Relaxed crystal structures

NaRu2Si2 (I4/mmm), relaxed in r2SCAN:
{"group": "I4/mmm", "cell": {"a": 4.095, "c": 9.77}, "sites": [["Na", "2a", 0, 0, 0], ["Ru", "4d", 0, 0.5, 0.25], ["Si", "4e", 0, 0, 0.3699]]}

SrRe2Si2 (I4/mmm), relaxed in r2SCAN:
{"group": "I4/mmm", "cell": {"a": 4.088, "c": 10.984}, "sites": [["Sr", "2a", 0, 0, 0], ["Re", "4d", 0, 0.5, 0.25], ["Si", "4e", 0, 0, 0.3742]]}

LuMo2Si2 (I4/mmm), relaxed in PBE:
{"group": "I4/mmm", "cell": {"a": 3.942, "c": 11.101}, "sites": [["Lu", "2a", 0, 0, 0], ["Mo", "4d", 0, 0.5, 0.25], ["Si", "4e", 0, 0, 0.394]]}

Li2BaSi2 (I4/mmm), relaxed in PBE:
{"group": "I4/mmm", "cell": {"a": 4.731, "c": 9.929}, "sites": [["Ba", "2a", 0, 0, 0], ["Li", "4d", 0, 0.5, 0.25], ["Si", "4e", 0, 0, 0.3849]]}

ZrRe2Si2 (I4/mmm), relaxed in PBE:
{"group": "I4/mmm", "cell": {"a": 4.029, "c": 10.053}, "sites": [["Zr", "2a", 0, 0, 0], ["Re", "4d", 0, 0.5, 0.25], ["Si", "4e", 0, 0, 0.3841]]}
